Relaxed surfaces of AgTlMg3Te5 (P1)

Miller indices refer to the conventional cell with roughly a = 7.9 Å, b = 7.9 Å, c = 6.5 Å, alpha = 114.1°, beta = 114.1°, gamma = 80.4°. A slab's termination, or an adsorbate's site, needn't be the most stable one. Unless it was free, the lattice is the bulk crystal's, which may come from another functional.

A (010) slab (2 Ag, 6 Mg, 10 Te and 2 Tl atoms), relaxed in r2SCAN+rVV10 with the first 8 atoms held:
20
Lattice="6.4687 0 0 -3.2327 7.2564 0 0 0 28.1257" pbc="T T F"
Mg -0.048 1.45 11.472
Te -1.57 6.623 12.199
Tl 3.31 4.386 12.993
Te 4.914 2.133 13.712
Ag 3.216 0.035 14.414
Te 1.604 5.147 15.159
Mg 0.079 2.915 15.836
Te 1.618 0.761 16.567
Te -1.238 5.003 7.539
Ag 3.416 6.708 8.343
Mg 3.678 3.33 8.938
Te 4.672 0.826 9.404
Mg -0.127 5.834 9.935
Te 1.572 3.676 10.706
Mg 3.275 5.936 17.339
Te 4.651 3.577 17.859
Mg 3.238 1.31 18.791
Tl 0.626 4.346 19.488
Te 2.249 6.987 19.792
Te 1.078 1.618 20.633

A (010) slab (4 Ag, 12 Mg, 20 Te and 4 Tl atoms), relaxed in r2SCAN+rVV10 with the first 18 atoms held:
40
Lattice="7.9439 0 0 -2.6791 11.8178 0 0 0 28.8279" pbc="T T F"
Te -1.318 5.895 11.453
Te 1.314 11.804 11.453
Mg 2.679 2.375 12.174
Mg 5.312 8.284 12.174
Te 0.079 1.661 12.902
Te 2.712 7.57 12.902
Tl 6.627 4.022 13.695
Tl 1.316 9.931 13.695
Te 3.916 3.474 14.414
Te -1.395 9.383 14.414
Ag 2.691 5.878 15.116
Ag -2.621 11.787 15.116
Te 0.072 5.271 15.862
Te 2.704 11.18 15.862
Mg 3.966 1.663 16.538
Mg -1.346 7.572 16.538
Te 1.371 1.134 17.269
Te 4.004 7.043 17.269
Te 4.283 0.602 7.255
Te 1.167 8.024 8.233
Te 6.385 2.037 8.465
Ag 2.493 2.105 8.472
Ag 3.471 9.035 8.994
Mg 0.429 10.486 9.147
Mg 5.209 4.177 9.812
Te 2.508 4.207 10.096
Te 5.631 10.122 10.055
Mg 1.289 6.734 10.626
Mg 6.697 0.433 10.797
Mg 2.546 9.301 17.933
Mg 0.161 3.499 18.118
Te -0.077 8.824 18.643
Te 5.37 2.839 18.671
Mg 3.514 4.913 18.92
Mg -1.384 11.179 19.407
Te 3.955 10.292 20.161
Te 1.261 4.725 20.296
Tl 4.751 0.525 20.394
Tl 1.135 7.754 21.363
Te 2.417 0.354 21.739

A (1-10) slab (3 Ag, 9 Mg, 15 Te and 3 Tl atoms), relaxed in r2SCAN+rVV10 with the first 12 atoms held:
30
Lattice="6.4687 0 0 -0.024 10.2538 0 0 0 29.6934" pbc="T T F"
Te 4.811 0.013 12.305
Ag 3.172 5.082 12.283
Mg 0.034 2.036 13.299
Te 1.618 7.116 13.386
Te 4.869 4.085 14.258
Mg 3.217 9.182 14.364
Te 1.56 0.925 15.349
Mg 6.377 6.146 15.369
Tl 3.265 2.99 16.354
Te 4.786 8.149 16.368
Te 1.555 5.11 17.41
Ag 6.384 10.179 17.388
Te 2.265 4.436 7.44
Te 4.259 2.549 8.009
Mg 2.886 6.657 9.03
Te 1.646 9.121 9.017
Mg 0.038 3.869 9.217
Mg 3.172 0.989 10.175
Te 5.112 5.999 10.388
Te 1.599 2.955 11.288
Tl 0.127 8.29 11.295
Mg 3.237 7.226 18.434
Te 4.796 1.939 18.505
Mg 6.308 4.111 19.504
Te 1.41 8.985 19.499
Mg 2.519 1.157 19.932
Te 4.918 6.323 20.463
Ag 3.081 4.512 20.994
Te 1.151 2.826 21.581
Tl 1.325 6.938 21.956

A (32-2) slab (5 Ag, 15 Mg, 25 Te and 5 Tl atoms), relaxed in r2SCAN+rVV10 with the first 10 atoms held:
50
Lattice="7.9151 0 0 2.5345 18.6851 0 0 0 23.6829" pbc="T T F"
Ag 7.913 0.024 11.804
Te 5.253 0.853 11.828
Te 2.564 4.694 11.845
Mg 2.535 7.514 11.822
Te 7.862 8.429 11.822
Mg 7.844 11.177 11.844
Te 5.23 12.152 11.779
Tl 5.314 3.709 11.864
Mg 5.21 14.936 11.894
Te 2.6 15.923 11.904
Te 5.158 12.075 6.787
Te 5.168 0.782 7.004
Te 2.484 4.515 7.097
Te 7.663 8.36 7.182
Te 2.46 15.783 7.167
Mg 4.85 14.54 7.788
Mg 10.053 18.472 7.839
Ag 4.811 3.326 7.892
Tl 2.207 7.15 7.907
Mg 7.395 11.044 7.852
Ag 4.179 11.45 9.277
Mg 4.003 0.124 9.361
Mg 1.323 3.67 9.486
Te 6.606 4.672 9.502
Te 1.367 0.929 9.554
Mg 6.502 7.459 9.584
Te 3.932 8.584 9.634
Te 9.271 12.037 9.599
Tl 9.154 14.892 9.583
Te 6.442 15.931 9.578
Te 1.398 1.052 13.984
Te 6.619 4.889 14.149
Te 3.992 8.29 14.079
Te 6.571 15.913 14.079
Tl 3.916 11.153 14.18
Te 9.079 12.14 14.158
Mg 9.163 14.956 14.177
Mg 6.502 18.657 14.169
Mg 1.292 3.837 14.25
Ag 6.851 7.786 14.353
Ag 4.782 14.659 15.716
Tl 10.108 18.416 15.748
Mg 4.896 3.607 15.831
Mg 2.16 7.308 15.903
Mg 7.411 10.776 15.926
Te 5.135 0.947 16.529
Te 2.511 4.659 16.568
Te 5.066 12.066 16.577
Te 2.45 15.775 16.561
Te 7.779 8.303 16.886

A (102) slab (5 Ag, 15 Mg, 25 Te and 5 Tl atoms), relaxed in r2SCAN+rVV10 with the first 10 atoms held:
50
Lattice="7.8968 0 0 2.5796 18.6987 0 0 0 23.698" pbc="T T F"
Mg 1.312 3.689 11.786
Te 6.545 10.253 11.808
Te 3.943 13.993 11.833
Ag 9.22 14.916 11.834
Tl 3.978 0.016 11.911
Te 3.973 2.873 11.85
Te 1.272 6.478 11.91
Mg 6.553 7.446 11.877
Mg 3.909 11.246 11.874
Te 9.233 17.706 11.861
Te 4.038 2.859 6.808
Te 6.692 10.305 6.999
Te 4.052 14.07 7.113
Te 1.413 6.571 7.163
Te 9.275 17.891 7.211
Mg 4.295 0.415 7.845
Mg 6.876 7.746 7.787
Mg 1.786 3.906 7.851
Ag 4.424 11.479 7.917
Tl 9.545 15.175 7.961
Ag 5.017 3.521 9.296
Mg 7.789 11.089 9.345
Mg 5.172 14.885 9.514
Te 5.185 17.724 9.533
Mg 7.892 0.108 9.578
Te 7.821 2.849 9.555
Te 5.298 6.388 9.603
Tl 2.661 7.516 9.556
Te 2.585 10.367 9.607
Te 7.76 13.887 9.694
Te 7.896 2.769 14.083
Te 5.152 6.525 14.089
Te 2.675 10.107 14.131
Te 7.845 14.12 14.129
Mg 5.269 3.754 14.216
Tl 7.96 11.28 14.17
Mg 5.146 14.892 14.176
Te 5.161 17.695 14.186
Ag 2.394 7.262 14.35
Mg 10.409 18.628 14.28
Ag 4.446 0.239 15.77
Mg 6.923 7.646 15.788
Tl 1.797 4.085 15.905
Mg 4.275 11.491 15.878
Mg 9.588 15.257 15.94
Te 4.171 2.827 16.592
Te 6.678 10.293 16.551
Te 4.056 14.073 16.592
Te 9.348 17.844 16.65
Te 1.339 6.663 16.852

A (001) slab (3 Ag, 9 Mg, 15 Te and 3 Tl atoms), relaxed in r2SCAN+rVV10 with the first 14 atoms held:
30
Lattice="7.8968 0 0 -1.343 7.8296 0 0 0 29.9873" pbc="T T F"
Te 0.02 1.321 11.563
Ag 5.297 2.204 11.834
Te 5.311 4.863 12.677
Tl 2.635 5.813 13.021
Te 3.973 0.733 13.799
Mg 1.312 1.532 13.977
Te 1.272 4.163 14.912
Mg 6.553 5.098 15.164
Te 6.545 7.802 15.919
Mg 5.252 0.903 16.274
Te 5.286 3.541 17.04
Ag 2.666 4.423 17.311
Te 2.679 7.083 18.154
Tl 1.347 0.203 18.497
Te -0.27 1.855 7.313
Te 5.773 6.922 8.066
Tl 5.753 3.829 8.579
Mg 3.216 7.117 9.125
Te 3.812 1.825 9.437
Mg 1.233 2.645 9.541
Te 1.382 5.408 10.308
Mg 6.692 6.541 10.79
Te 1.329 2.966 19.272
Mg 6.512 3.636 19.534
Te 6.299 6.388 20.191
Mg 3.707 7.512 20.798
Mg 3.124 3.575 21.34
Te 5.451 2.253 21.63
Ag 0.56 6.085 21.658
Te 2.878 5.826 22.812

A (01-1) slab (3 Ag, 9 Mg, 15 Te and 3 Tl atoms), relaxed in r2SCAN+rVV10 with the first 14 atoms held:
30
Lattice="7.9151 0 0 1.3021 7.8365 0 0 0 30.0626" pbc="T T F"
Mg 6.556 0.216 11.562
Te 7.915 2.626 11.944
Ag 2.66 2.205 12.659
Te 3.998 4.638 12.936
Mg 6.611 4.225 13.821
Te 7.887 6.716 14.045
Tl 2.722 6.258 14.918
Te 2.727 0.952 15.15
Mg 5.337 0.468 16.01
Te 6.629 2.884 16.219
Mg 1.303 2.443 17.022
Te 2.661 4.852 17.403
Ag 5.322 4.432 18.119
Te 6.66 6.864 18.395
Te 1.23 2.701 7.204
Ag 0.533 0.418 8.269
Te 5.101 4.65 8.367
Mg 3.453 2.51 8.811
Tl 7.622 3.822 9.353
Te 1.276 6.289 9.9
Mg 3.989 6.042 10.525
Te 3.961 0.653 10.719
Mg 1.333 6.456 19.327
Te 1.432 1.062 19.453
Tl 4.178 0.494 20.564
Te 5.365 3.129 20.616
Mg 8.095 3.035 20.879
Te 1.271 5.292 21.826
Mg 3.976 5.116 21.947
Te 5.275 7.202 23.049

A (10-1) slab (3 Ag, 9 Mg, 15 Te and 3 Tl atoms), relaxed in r2SCAN+rVV10 with the first 14 atoms held:
30
Lattice="7.8968 0 0 1.2881 7.8401 0 0 0 29.9977" pbc="T T F"
Mg 2.576 7.592 11.605
Te 1.308 5.167 11.859
Ag 6.585 5.61 12.669
Te 5.261 3.185 13.048
Mg 2.6 3.632 13.733
Te 1.279 1.159 14.034
Mg 6.54 1.577 14.938
Te 6.599 6.924 15.13
Tl 3.923 7.363 16.04
Te 2.56 4.861 16.24
Mg 7.841 5.354 17.074
Te 6.574 2.93 17.328
Ag 3.954 3.372 18.139
Te 2.63 0.947 18.518
Te 7.975 5.142 7.165
Te 3.978 3.291 8.384
Ag 8.737 7.329 8.355
Mg 5.762 5.37 8.685
Mg 1.444 4.047 9.295
Te 8.01 1.559 9.866
Tl 5.199 1.855 10.499
Te 5.204 7.131 10.756
Mg 7.831 1.056 19.05
Te 7.915 6.468 19.501
Mg 5.418 7.218 20.301
Mg 5.51 3.131 20.474
Te 3.71 5.069 20.556
Te 7.694 1.963 21.749
Tl 1.041 5.42 22.316
Te 5.085 1.114 22.425
